Relaxed structures: P-6m2 ZrTe(10-10) on Fm-3m MgO(100)

5 cells of ZrTe(10-10) on 8 of MgO(100), with [1-21-6] along [001]; the film is strained by −1.1% and −3.4% in the plane and +2.5% along its normal. The learned potential PET-MAD placed the film on the substrate, for up to three pairs of terminations. DFT then relaxed up to 6 Å on each side of the interface, with the rest of the substrate held and the rest of the film rigid, and the same atoms of each slab alone.

The strained slab of P-6m2 ZrTe(10-10) alone (20 Te and 20 Zr atoms), relaxed in r2SCAN+rVV10:
40
Lattice="5.9181 5.9181 0 -5.9181 5.9181 0 0 0 25.6" pbc="T T F"
Te 1.388 1.552 7.26
Te -2.162 2.736 7.26
Te 2.572 5.103 7.261
Te -0.979 6.287 7.26
Te 0.205 9.837 7.26
Zr 0.205 3.919 8.533
Zr -3.346 5.103 8.533
Zr 4.939 6.286 8.533
Zr 1.389 7.47 8.533
Zr -2.162 8.654 8.533
Te -0.387 2.144 10.72
Te 4.347 4.511 10.72
Te 0.797 5.695 10.72
Te -2.754 6.878 10.72
Te 1.98 9.246 10.72
Zr 1.98 3.327 11.85
Zr -1.571 4.511 11.85
Zr -5.121 5.695 11.85
Zr 3.164 6.878 11.85
Zr -0.387 8.062 11.85
Te 1.388 1.552 14.076
Te -2.163 2.736 14.076
Te 2.572 5.103 14.076
Te -0.979 6.287 14.076
Te 0.205 9.837 14.076
Zr 0.205 3.919 15.229
Zr -3.346 5.103 15.229
Zr 4.939 6.287 15.229
Zr 1.388 7.47 15.229
Zr -2.163 8.654 15.229
Te -0.389 2.146 17.458
Te 4.346 4.513 17.458
Te 0.795 5.696 17.458
Te -2.756 6.88 17.458
Te 1.979 9.247 17.458
Zr 1.977 3.33 18.404
Zr -1.574 4.514 18.404
Zr -5.125 5.697 18.404
Zr 3.16 6.881 18.404
Zr -0.39 8.065 18.404
